Relaxed point defects in MgAl2SiN4 (Pmn21)

Each is one defect in a periodic cell, named by the atoms that it adds and removes. Nearby atoms may have rearranged, and its site needn't be the most stable one. Unless it was free, the lattice is the bulk crystal's, which may come from another functional.

Mn in place of one Mg atom (Al16Mg7MnN32Si8, charge +3, atomic moments summing to 2 μB), relaxed in r2SCAN:
64
Lattice="6.3249 5.3306 -4.9824 6.3249 -5.3306 -4.9824 -6.3249 5.3306 -4.9824" pbc="T T T"
N 6.325 4.562 -12.833
Al 4.734 3.568 -12.463
Al 7.917 3.569 -12.462
N 6.326 1.059 -10.736
N 4.48 3.52 -10.582
N 8.172 3.519 -10.582
N 1.746 8.858 -10.574
N 1.604 3.657 -10.51
N 3.139 0.767 -10.374
N 9.512 0.767 -10.374
N 3.178 6.103 -10.388
Al 4.716 1.749 -9.967
Al 7.935 1.749 -9.966
Mg 6.326 4.457 -10.046
Al 1.556 1.718 -9.935
Si 3.184 4.44 -9.905
Al 1.656 7.107 -9.936
N 3.178 -1.084 -8.209
N 9.472 -1.085 -8.209
N 3.173 4.258 -8.193
N -1.397 1.775 -8.075
N 1.398 1.775 -8.075
N 4.931 1.769 -8.062
N 7.718 1.768 -8.061
N 0 4.595 -8.148
N -1.418 7.122 -8.087
N 1.418 7.123 -8.087
N 6.325 -0.772 -7.899
N 6.325 4.57 -7.923
Al 4.765 -1.768 -7.53
Al 7.885 -1.769 -7.531
Mg 3.157 0.856 -7.526
Si 6.324 0.921 -7.52
Mg 9.494 0.856 -7.527
Al -1.625 3.522 -7.491
Al 1.625 3.522 -7.49
Al 4.772 3.564 -7.476
Al 7.878 3.563 -7.475
Mg 3.174 6.201 -7.496
Si 0 6.36 -7.498
Si 0.001 0.947 -7.435
N 6.326 -4.267 -5.716
N 6.326 0.89 -5.655
N 0 1.084 -5.697
N 4.581 3.528 -5.591
N -1.747 3.571 -5.619
N 1.748 3.571 -5.619
N 4.723 -1.674 -5.528
N 3.149 0.773 -5.405
Al 4.77 -3.613 -4.953
Mn 6.326 -0.849 -5.047
Al -1.573 1.786 -4.979
Al 1.574 1.786 -4.979
Al 4.671 1.777 -4.955
Si -3.169 4.378 -4.978
Si 3.17 4.378 -4.978
Mg 0 4.464 -5.02
Mg 6.326 4.459 -5.001
Si 3.143 -0.891 -4.923
N 3.152 -1.073 -3.211
N -1.404 1.793 -3.082
N 1.403 1.793 -3.083
Si 0 0.943 -2.483
Mg 3.151 0.87 -2.514

Mn in place of one Mg atom (Al16Mg7MnN32Si8, charge +1, atomic moments summing to 3.7 μB), relaxed in r2SCAN:
64
Lattice="6.3249 5.3306 -4.9824 6.3249 -5.3306 -4.9824 -6.3249 5.3306 -4.9824" pbc="T T T"
N 6.325 4.572 -12.874
Al 4.752 3.565 -12.464
Al 7.898 3.566 -12.463
N 6.326 1.034 -10.728
N 4.562 3.537 -10.579
N 8.089 3.537 -10.579
N 1.768 8.877 -10.576
N 1.763 3.559 -10.536
N 3.161 0.761 -10.384
N 9.49 0.761 -10.384
N 3.172 6.092 -10.386
Al 4.736 1.76 -9.979
Al 7.915 1.759 -9.978
Mg 6.325 4.469 -10.017
Al 1.614 7.109 -9.956
Al 1.586 1.751 -9.949
Si 3.192 4.393 -9.936
N 3.171 -1.086 -8.208
N 9.479 -1.086 -8.208
N 3.175 4.253 -8.2
N -1.403 1.775 -8.076
N 1.403 1.776 -8.076
N 4.929 1.776 -8.086
N 7.721 1.775 -8.085
N 0 4.572 -8.059
N -1.411 7.118 -8.084
N 1.411 7.118 -8.084
N 6.325 4.576 -7.894
N 6.325 -0.769 -7.771
Al 4.73 -1.786 -7.462
Al 7.921 -1.787 -7.462
Mg 3.164 0.859 -7.526
Mg 9.487 0.859 -7.526
Si 0.001 0.95 -7.451
Al -1.592 3.547 -7.499
Al 1.593 3.547 -7.499
Al 4.759 3.561 -7.475
Al 7.891 3.561 -7.475
Mg 3.168 6.193 -7.517
Si 0 6.309 -7.499
Si 6.325 0.975 -7.445
N 6.326 -4.243 -5.713
N 0.001 1.081 -5.707
N 6.326 1.1 -5.69
N 4.564 -1.772 -5.553
N 4.559 3.546 -5.594
N -1.737 3.566 -5.607
N 1.738 3.566 -5.607
N 3.155 0.761 -5.403
Mn 6.326 -0.878 -5.111
Al 4.74 -3.58 -4.967
Si 3.134 -0.938 -4.953
Al -1.583 1.778 -4.989
Al 1.584 1.778 -4.99
Al 4.713 1.778 -4.975
Si -3.156 4.379 -4.977
Si 3.158 4.379 -4.977
Mg 0 4.457 -4.964
Mg 6.326 4.466 -5.034
N 3.151 -1.077 -3.218
N -1.403 1.791 -3.097
N 1.403 1.79 -3.098
Mg 3.157 0.862 -2.535
Si 0 0.957 -2.477

Mn in place of one Mg atom (Al16Mg7MnN32Si8, charge -1, atomic moments summing to 3.9 μB), loosely relaxed in r2SCAN:
64
Lattice="6.3249 5.3306 -4.9824 6.3249 -5.3306 -4.9824 -6.3249 5.3306 -4.9824" pbc="T T T"
N 6.325 4.565 -12.876
Al 4.749 3.564 -12.456
Al 7.9 3.564 -12.456
N 6.326 1.132 -10.675
N 1.832 3.536 -10.637
N 4.582 3.563 -10.573
N 8.071 3.563 -10.573
N 1.758 8.871 -10.574
N 3.137 0.774 -10.375
N 9.514 0.773 -10.376
N 3.162 6.095 -10.383
Al 4.719 1.784 -9.963
Al 7.932 1.783 -9.963
Si 3.17 4.383 -9.963
Mg 6.326 4.469 -10.009
Al 1.576 7.081 -9.962
Al 1.522 1.828 -9.935
N 3.157 -1.083 -8.215
N 9.493 -1.082 -8.217
N 3.156 4.244 -8.212
N 4.917 1.783 -8.086
N 7.733 1.783 -8.086
N -1.404 7.119 -8.073
N 1.403 7.118 -8.074
N -1.415 1.753 -8.04
N 1.417 1.75 -8.038
N 6.325 -0.753 -7.947
N 6.325 4.56 -7.904
N -0.002 4.592 -7.751
Al 4.756 -1.768 -7.502
Al 7.895 -1.768 -7.504
Mg 3.171 0.852 -7.519
Mg 9.48 0.852 -7.519
Si 6.325 0.951 -7.471
Al -1.555 3.551 -7.486
Al 1.552 3.551 -7.491
Al 4.748 3.553 -7.473
Al 7.901 3.553 -7.473
Mg 3.167 6.194 -7.512
Si 0.001 0.942 -7.441
Si -0.001 6.3 -7.438
N 6.326 -4.283 -5.734
N 4.498 -1.795 -5.651
N 0 1.079 -5.699
N 6.327 1.108 -5.738
N -1.774 3.549 -5.591
N 1.775 3.549 -5.594
N 4.569 3.539 -5.592
N 3.165 0.764 -5.4
Mg 0.001 4.486 -5.103
Al 4.803 -3.506 -4.954
Mn 6.328 -0.987 -4.995
Si 3.158 -0.947 -4.979
Al 4.751 1.748 -4.979
Al -1.595 1.776 -4.992
Al 1.596 1.776 -4.993
Si -3.173 4.386 -4.976
Si 3.174 4.385 -4.977
Mg 6.325 4.457 -5.034
N 3.168 -1.086 -3.229
N -1.4 1.776 -3.113
N 1.399 1.776 -3.114
Si 0 0.944 -2.488
Mg 3.157 0.864 -2.529

Mn in place of one Mg atom (Al16Mg7MnN32Si8, charge -3, atomic moments summing to 2.4 μB), loosely relaxed in r2SCAN:
64
Lattice="6.3249 5.3306 -4.9824 6.3249 -5.3306 -4.9824 -6.3249 5.3306 -4.9824" pbc="T T T"
N 6.325 4.596 -12.854
Al 4.719 3.62 -12.406
Al 7.93 3.621 -12.405
N 6.325 1.129 -10.773
N 1.76 3.511 -10.613
N 4.534 3.608 -10.538
N 8.114 3.608 -10.537
N 1.743 8.808 -10.548
N 3.137 0.732 -10.408
N 9.514 0.732 -10.407
N 3.21 6.101 -10.413
Al 4.733 1.789 -10.061
Al 7.916 1.789 -10.061
Al 1.572 1.779 -9.988
Mg 6.324 4.468 -9.999
Si 3.07 4.413 -9.927
Al 1.527 6.892 -9.867
Mn 0.008 4.879 -9.607
N 3.183 -1.046 -8.199
N 9.466 -1.047 -8.2
N 4.917 1.786 -8.182
N 7.733 1.786 -8.182
N 3.184 4.232 -8.174
N -1.412 1.767 -8.097
N 1.412 1.767 -8.096
N 6.325 -0.768 -8.042
N -1.478 7.221 -7.981
N 1.479 7.221 -7.98
N 6.325 4.552 -7.884
Si 0 6.275 -7.661
Si 6.325 0.937 -7.589
N 0.001 4.445 -7.629
Al 4.786 -1.753 -7.482
Al 7.863 -1.753 -7.482
Mg 3.193 0.884 -7.529
Mg 9.457 0.884 -7.53
Si 0 0.969 -7.461
Al -1.598 3.536 -7.468
Al 1.6 3.536 -7.467
Al 4.764 3.511 -7.452
Al 7.886 3.512 -7.453
Mg 3.164 6.188 -7.523
N 6.328 1.137 -5.912
N 6.326 -4.3 -5.712
N 0.001 1.098 -5.715
N 4.562 -1.822 -5.632
N -1.797 3.523 -5.581
N 1.798 3.522 -5.58
N 4.584 3.476 -5.565
N 3.118 0.768 -5.429
Mg 0.001 4.493 -5.226
Al 4.753 -3.552 -5.006
Al -1.594 1.771 -4.982
Al 1.596 1.77 -4.981
Si -3.193 4.346 -4.966
Si 3.195 4.345 -4.966
Mg 6.325 4.401 -5.008
Si 3.251 -0.921 -4.945
Al 4.803 1.559 -4.885
N 3.142 -1.1 -3.192
N -1.392 1.771 -3.101
N 1.392 1.771 -3.101
Si 0 0.932 -2.474
Mg 3.162 0.857 -2.542

Mn in place of one Mg atom (Al16Mg7MnN32Si8, charge -2, atomic moments summing to 3 μB), loosely relaxed in r2SCAN:
64
Lattice="6.3249 5.3306 -4.9824 6.3249 -5.3306 -4.9824 -6.3249 5.3306 -4.9824" pbc="T T T"
N 6.32 4.579 -12.862
Al 4.728 3.579 -12.431
Al 7.917 3.598 -12.426
N 6.316 1.121 -10.769
N 1.761 3.514 -10.606
N 4.533 3.578 -10.559
N 8.075 3.584 -10.551
N 1.748 8.811 -10.555
N 3.141 0.73 -10.399
N 9.501 0.751 -10.395
N 3.208 6.097 -10.411
Al 1.573 1.78 -9.979
Al 4.728 1.777 -10.035
Al 7.902 1.776 -10.034
Mg 6.306 4.466 -10.007
Si 3.086 4.403 -9.941
Al 1.549 6.945 -9.896
Mn 0.079 4.844 -9.657
N 3.176 -1.059 -8.194
N 9.473 -1.069 -8.205
N 4.912 1.79 -8.157
N 3.176 4.238 -8.187
N -1.407 1.76 -8.089
N 1.414 1.76 -8.086
N 7.732 1.784 -8.148
N -1.449 7.163 -8.06
N 6.324 -0.76 -8.01
N 1.468 7.188 -8.005
N 6.332 4.56 -7.89
Si 6.317 0.943 -7.564
N -0.005 4.457 -7.648
Si 0.016 6.256 -7.623
Al 4.781 -1.753 -7.466
Al 7.866 -1.759 -7.476
Mg 3.186 0.871 -7.527
Mg 9.471 0.866 -7.533
Si 0.002 0.955 -7.457
Al -1.592 3.518 -7.45
Al 1.597 3.531 -7.466
Al 4.762 3.538 -7.48
Al 7.898 3.527 -7.462
Mg 3.169 6.19 -7.519
N 6.292 1.141 -5.863
N 6.323 -4.284 -5.71
N 0.012 1.089 -5.71
N 4.549 -1.796 -5.608
N -1.79 3.521 -5.572
N 1.795 3.52 -5.581
N 4.575 3.535 -5.592
N 3.168 0.757 -5.397
Mg 0 4.485 -5.183
Al 4.753 -3.538 -4.995
Si 3.184 -0.957 -4.963
Al 4.766 1.733 -4.965
Al -1.586 1.765 -4.975
Al 1.604 1.762 -4.975
Si -3.188 4.345 -4.96
Si 3.176 4.371 -4.968
Mg 6.335 4.43 -5.018
N 3.166 -1.093 -3.209
N -1.391 1.778 -3.093
N 1.398 1.772 -3.098
Si 0.003 0.94 -2.472
Mg 3.161 0.858 -2.535

Mn in place of one Mg atom (Al16Mg7MnN32Si8, atomic moments summing to 4.5 μB), relaxed in r2SCAN:
64
Lattice="6.3249 5.3306 -4.9824 6.3249 -5.3306 -4.9824 -6.3249 5.3306 -4.9824" pbc="T T T"
N 6.325 4.574 -12.876
Al 4.752 3.559 -12.461
Al 7.898 3.56 -12.461
N 6.326 1.092 -10.691
N 1.782 3.54 -10.585
N 4.569 3.547 -10.577
N 8.082 3.547 -10.577
N 1.758 8.876 -10.575
N 3.164 0.757 -10.386
N 9.487 0.757 -10.386
N 3.165 6.089 -10.387
Al 1.587 1.768 -9.967
Al 4.733 1.773 -9.966
Al 7.918 1.773 -9.965
Si 3.173 4.381 -9.951
Mg 6.325 4.469 -10.016
Al 1.592 7.097 -9.966
N 3.163 -1.083 -8.205
N 9.487 -1.083 -8.205
N 3.164 4.248 -8.206
N -1.402 1.783 -8.083
N 1.403 1.784 -8.083
N 4.919 1.784 -8.084
N 7.73 1.784 -8.084
N -1.401 7.112 -8.083
N 1.401 7.113 -8.083
N 6.325 -0.755 -7.92
N 6.325 4.574 -7.896
N 0 4.57 -7.841
Al 4.758 -1.768 -7.484
Al 7.892 -1.769 -7.484
Mg 3.161 0.861 -7.526
Mg 9.489 0.861 -7.527
Si 0.001 0.955 -7.46
Si 6.325 0.952 -7.476
Al -1.581 3.555 -7.469
Al 1.582 3.555 -7.468
Al 4.755 3.559 -7.475
Al 7.895 3.559 -7.476
Mg 3.162 6.193 -7.522
Si 0 6.293 -7.451
N 6.326 -4.251 -5.715
N 0.001 1.084 -5.714
N 6.326 1.093 -5.729
N 4.545 -1.791 -5.602
N -1.764 3.545 -5.588
N 1.765 3.546 -5.588
N 4.568 3.546 -5.592
N 3.162 0.758 -5.404
Al 4.738 -3.563 -4.984
Si 3.153 -0.951 -4.969
Mn 6.326 -0.872 -4.988
Al -1.589 1.77 -4.984
Al 1.591 1.77 -4.984
Al 4.734 1.766 -4.984
Si -3.165 4.375 -4.969
Si 3.166 4.375 -4.969
Mg 0 4.47 -5.049
Mg 6.326 4.467 -5.033
N 3.162 -1.083 -3.223
N -1.403 1.782 -3.101
N 1.403 1.782 -3.101
Mg 3.163 0.863 -2.54
Si 0 0.955 -2.479

Mn in place of one Mg atom (Al16Mg7MnN32Si8, charge +2, atomic moments summing to 2.9 μB), loosely relaxed in r2SCAN:
64
Lattice="6.3249 5.3306 -4.9824 6.3249 -5.3306 -4.9824 -6.3249 5.3306 -4.9824" pbc="T T T"
N 6.325 4.575 -12.86
Al 4.752 3.565 -12.461
Al 7.898 3.566 -12.461
N 6.326 1.032 -10.732
N 4.546 3.527 -10.576
N 8.106 3.526 -10.576
N 1.746 8.856 -10.572
N 1.721 3.635 -10.524
N 3.148 0.766 -10.379
N 9.503 0.766 -10.379
N 3.186 6.098 -10.386
Al 4.733 1.752 -9.973
Al 7.918 1.751 -9.972
Mg 6.325 4.47 -10.026
Al 1.581 1.752 -9.943
Si 3.207 4.413 -9.924
Al 1.641 7.091 -9.941
N 3.165 -1.084 -8.21
N 9.486 -1.084 -8.21
N 3.184 4.255 -8.197
N -1.4 1.784 -8.079
N 1.4 1.784 -8.079
N 4.933 1.765 -8.066
N 7.717 1.765 -8.065
N 0 4.577 -8.112
N -1.414 7.115 -8.084
N 1.414 7.116 -8.083
N 6.325 4.58 -7.897
N 6.325 -0.785 -7.826
Al 4.732 -1.774 -7.491
Al 7.919 -1.775 -7.49
Mg 3.153 0.859 -7.524
Si 6.325 0.932 -7.485
Mg 9.498 0.859 -7.524
Al -1.609 3.545 -7.502
Al 1.61 3.545 -7.501
Al 4.769 3.56 -7.474
Al 7.882 3.561 -7.473
Mg 3.173 6.195 -7.509
Si 0 6.321 -7.501
Si 0.001 0.956 -7.446
N 6.326 -4.226 -5.713
N 6.326 0.941 -5.663
N 0.001 1.09 -5.703
N 4.581 3.526 -5.59
N -1.748 3.573 -5.617
N 1.749 3.573 -5.616
N 4.606 -1.695 -5.542
N 3.14 0.767 -5.403
Mn 6.326 -0.9 -5.114
Al 4.746 -3.579 -4.96
Al -1.578 1.789 -4.985
Al 1.579 1.788 -4.985
Al 4.686 1.76 -4.96
Si -3.171 4.377 -4.978
Si 3.172 4.377 -4.979
Mg 0.001 4.451 -4.989
Mg 6.326 4.478 -5.019
Si 3.119 -0.918 -4.941
N 3.141 -1.075 -3.215
N -1.405 1.798 -3.089
N 1.405 1.798 -3.089
Mg 3.152 0.865 -2.526
Si 0 0.96 -2.48
